Relaxed structures from a DFT study of Pt(CO) adsorbed on Si-terminated PtSi(011) (axes b < a < c)

They can include metastable forms and reference structures, such as a clean host or a free molecule. Learned potentials proposed many of the starting structures, and made any amorphous part.

A slab (COPt49Si48), relaxed in rev-vdW-DF2 with the first 48 atoms held:
99
Lattice="13.2958 0 0 -5.9615 11.8844 0 0 0 25" pbc="T T F"
Si 6.135 1.099 6
Si 12.101 1.52 6
Si 1.321 4.07 6
Si 7.286 4.491 6
Si -3.494 7.041 6
Si 2.472 7.462 6
Si 4.988 10.012 6
Si -2.342 10.433 6
Pt 3.877 0.831 6.859
Pt 8.06 2.352 6.859
Pt -0.938 3.802 6.859
Pt 3.245 5.323 6.859
Pt 7.544 6.773 6.859
Pt -1.569 8.294 6.859
Pt 2.729 9.744 6.859
Pt 6.912 11.265 6.859
Pt 10.164 0.376 7.21
Pt 1.167 1.826 7.21
Pt 5.35 3.347 7.21
Pt 9.648 4.797 7.21
Pt 0.535 6.318 7.21
Pt 4.834 7.768 7.21
Pt -4.279 9.289 7.21
Pt 0.019 10.739 7.21
Si 7.906 0.108 8.069
Si 10.422 2.658 8.069
Si 3.091 3.079 8.069
Si 5.607 5.629 8.069
Si -1.723 6.051 8.069
Si 0.793 8.601 8.069
Si 6.758 9.022 8.069
Si -4.021 11.572 8.069
Si 4.608 0.151 9.099
Si 7.124 2.701 9.099
Si -0.206 3.122 9.099
Si 2.31 5.672 9.099
Si 8.275 6.093 9.099
Si -2.505 8.643 9.099
Si 3.461 9.065 9.099
Si 5.977 11.615 9.099
Pt 0.567 0.984 9.958
Pt 4.866 2.433 9.958
Pt 9.049 3.955 9.958
Pt 0.051 5.405 9.958
Pt 4.234 6.926 9.958
Pt 8.533 8.376 9.958
Pt -0.58 9.897 9.958
Pt 3.719 11.347 9.958
Pt 6.956 0.473 10.262
Pt 11.179 1.967 10.266
Pt 2.127 3.438 10.277
Pt 6.36 4.937 10.278
Pt -2.675 6.416 10.266
Pt 1.546 7.912 10.265
Pt 5.806 9.387 10.263
Pt -3.274 10.878 10.259
Si 2.875 1.297 11.082
Si 8.946 1.641 11.121
Si -1.971 4.272 11.124
Si 4.123 4.619 11.114
Si 6.514 7.245 11.12
Si -0.688 7.586 11.121
Si 1.698 10.214 11.119
Si 7.791 10.552 11.12
Si -0.434 1.242 12.301
Si 5.533 1.643 12.292
Si 8.052 4.201 12.288
Si 0.722 4.624 12.272
Si 3.242 7.192 12.284
Si 9.193 7.59 12.293
Si -1.583 10.139 12.281
Si 4.383 10.574 12.284
Pt 1.565 2.455 12.996
Pt 10.028 5.41 13.047
Pt 0.909 6.933 13.036
Pt 5.221 8.395 13.039
Pt 0.417 11.341 13.04
Pt 3.595 0.41 13.134
Pt 10.537 0.994 13.059
Pt 5.722 3.95 13.075
Pt -3.923 9.895 13.07
Pt 7.839 1.912 13.2
Pt -1.237 3.413 13.206
Pt 3.029 4.915 13.194
Pt 7.237 6.363 13.199
Pt -1.793 7.855 13.204
Pt 2.439 9.346 13.2
Pt 6.684 10.829 13.214
Si 1.282 0.105 14.188
Si 3.851 2.798 14.157
Si 9.778 3.155 14.172
Si -0.993 5.703 14.162
Si 4.964 6.147 14.176
Si 7.477 8.648 14.166
Si 0.153 9.096 14.159
Si 2.668 11.638 14.167
Pt 2.317 1.695 15.538
C 2.667 1.337 17.344
O 2.894 1.102 18.449

A slab (COPt49Si48), relaxed in rev-vdW-DF2 with the first 48 atoms held:
99
Lattice="13.2958 0 0 -5.9615 11.8844 0 0 0 25" pbc="T T F"
Si 6.135 1.099 6
Si 12.101 1.52 6
Si 1.321 4.07 6
Si 7.286 4.491 6
Si -3.494 7.041 6
Si 2.472 7.462 6
Si 4.988 10.012 6
Si -2.342 10.433 6
Pt 3.877 0.831 6.859
Pt 8.06 2.352 6.859
Pt -0.938 3.802 6.859
Pt 3.245 5.323 6.859
Pt 7.544 6.773 6.859
Pt -1.569 8.294 6.859
Pt 2.729 9.744 6.859
Pt 6.912 11.265 6.859
Pt 10.164 0.376 7.21
Pt 1.167 1.826 7.21
Pt 5.35 3.347 7.21
Pt 9.648 4.797 7.21
Pt 0.535 6.318 7.21
Pt 4.834 7.768 7.21
Pt -4.279 9.289 7.21
Pt 0.019 10.739 7.21
Si 7.906 0.108 8.069
Si 10.422 2.658 8.069
Si 3.091 3.079 8.069
Si 5.607 5.629 8.069
Si -1.723 6.051 8.069
Si 0.793 8.601 8.069
Si 6.758 9.022 8.069
Si -4.021 11.572 8.069
Si 4.608 0.151 9.099
Si 7.124 2.701 9.099
Si -0.206 3.122 9.099
Si 2.31 5.672 9.099
Si 8.275 6.093 9.099
Si -2.505 8.643 9.099
Si 3.461 9.065 9.099
Si 5.977 11.615 9.099
Pt 0.567 0.984 9.958
Pt 4.866 2.433 9.958
Pt 9.049 3.955 9.958
Pt 0.051 5.405 9.958
Pt 4.234 6.926 9.958
Pt 8.533 8.376 9.958
Pt -0.58 9.897 9.958
Pt 3.719 11.347 9.958
Pt 6.95 0.466 10.258
Pt 11.175 1.957 10.276
Pt 2.139 3.444 10.265
Pt 6.359 4.944 10.262
Pt -2.68 6.413 10.278
Pt 1.546 7.913 10.263
Pt 5.801 9.388 10.266
Pt -3.268 10.884 10.267
Si 2.848 1.301 11.12
Si 8.925 1.667 11.081
Si -1.961 4.27 11.114
Si 4.128 4.611 11.119
Si 6.511 7.247 11.121
Si -0.686 7.585 11.12
Si 1.698 10.21 11.12
Si 7.796 10.552 11.124
Si -0.432 1.233 12.272
Si 5.532 1.646 12.282
Si 8.043 4.197 12.293
Si 0.734 4.637 12.284
Si 3.246 7.173 12.284
Si 9.2 7.595 12.288
Si -1.579 10.135 12.293
Si 4.398 10.567 12.301
Pt 10.547 1.013 12.993
Pt 1.549 2.435 13.037
Pt 5.71 3.972 13.04
Pt 0.922 6.945 13.039
Pt -3.902 9.904 13.047
Pt 7.811 1.911 13.134
Pt 10.021 5.4 13.076
Pt 5.219 8.377 13.059
Pt 0.402 11.329 13.071
Pt 3.585 0.434 13.204
Pt -1.206 3.426 13.193
Pt 3.02 4.884 13.2
Pt 7.249 6.379 13.2
Pt -1.798 7.836 13.198
Pt 2.442 9.344 13.213
Pt 6.699 10.823 13.206
Si 1.302 0.184 14.162
Si 3.822 2.729 14.159
Si 9.831 3.211 14.158
Si -0.971 5.708 14.176
Si 4.966 6.117 14.168
Si 7.491 8.669 14.172
Si 0.137 9.075 14.165
Si 2.613 11.59 14.188
Pt 9.535 1.342 15.537
C 9.058 1.489 17.343
O 8.739 1.584 18.446

A slab (COPt49Si48), relaxed in rev-vdW-DF2 with the first 48 atoms held:
99
Lattice="13.2958 0 0 -5.9615 11.8844 0 0 0 25" pbc="T T F"
Si 6.135 1.099 6
Si 12.101 1.52 6
Si 1.321 4.07 6
Si 7.286 4.491 6
Si -3.494 7.041 6
Si 2.472 7.462 6
Si 4.988 10.012 6
Si -2.342 10.433 6
Pt 3.877 0.831 6.859
Pt 8.06 2.352 6.859
Pt -0.938 3.802 6.859
Pt 3.245 5.323 6.859
Pt 7.544 6.773 6.859
Pt -1.569 8.294 6.859
Pt 2.729 9.744 6.859
Pt 6.912 11.265 6.859
Pt 10.164 0.376 7.21
Pt 1.167 1.826 7.21
Pt 5.35 3.347 7.21
Pt 9.648 4.797 7.21
Pt 0.535 6.318 7.21
Pt 4.834 7.768 7.21
Pt -4.279 9.289 7.21
Pt 0.019 10.739 7.21
Si 7.906 0.108 8.069
Si 10.422 2.658 8.069
Si 3.091 3.079 8.069
Si 5.607 5.629 8.069
Si -1.723 6.051 8.069
Si 0.793 8.601 8.069
Si 6.758 9.022 8.069
Si -4.021 11.572 8.069
Si 4.608 0.151 9.099
Si 7.124 2.701 9.099
Si -0.206 3.122 9.099
Si 2.31 5.672 9.099
Si 8.275 6.093 9.099
Si -2.505 8.643 9.099
Si 3.461 9.065 9.099
Si 5.977 11.615 9.099
Pt 0.567 0.984 9.958
Pt 4.866 2.433 9.958
Pt 9.049 3.955 9.958
Pt 0.051 5.405 9.958
Pt 4.234 6.926 9.958
Pt 8.533 8.376 9.958
Pt -0.58 9.897 9.958
Pt 3.719 11.347 9.958
Pt 6.955 0.468 10.262
Pt 11.172 1.973 10.271
Pt 2.135 3.442 10.253
Pt 6.362 4.939 10.28
Pt -2.673 6.418 10.265
Pt 1.541 7.914 10.271
Pt 5.811 9.384 10.259
Pt -3.269 10.882 10.265
Si 2.842 1.302 11.115
Si 8.938 1.639 11.118
Si -1.975 4.277 11.123
Si 4.126 4.612 11.118
Si 6.527 7.24 11.133
Si -0.688 7.588 11.138
Si 1.69 10.211 11.142
Si 7.79 10.566 11.117
Si -0.465 1.245 12.281
Si 5.511 1.662 12.283
Si 8.055 4.205 12.274
Si 0.694 4.638 12.297
Si 3.179 7.178 12.252
Si 9.194 7.601 12.288
Si -1.61 10.156 12.279
Si 4.348 10.583 12.287
Pt 5.21 8.42 12.95
Pt 1.509 2.428 13.024
Pt 10.016 5.416 13.047
Pt -3.937 9.916 13.044
Pt 0.354 11.373 13.037
Pt 10.508 1 13.057
Pt 5.741 3.951 13.086
Pt 0.867 6.956 13.069
Pt 3.553 0.447 13.207
Pt 7.824 1.926 13.192
Pt -1.258 3.418 13.209
Pt 2.989 4.83 13.172
Pt 7.26 6.378 13.246
Pt -1.822 7.873 13.209
Pt 6.671 10.855 13.193
Pt 2.365 9.402 13.291
Si 7.439 8.684 14.118
Si 1.275 0.195 14.172
Si 3.787 2.729 14.159
Si 9.759 3.169 14.2
Si -1.022 5.716 14.171
Si 5.105 5.981 14.235
Si 0.069 9.152 14.221
Si 2.632 11.675 14.161
Pt 3.305 7.288 14.832
C 3.085 7.552 16.681
O 2.986 7.685 17.822
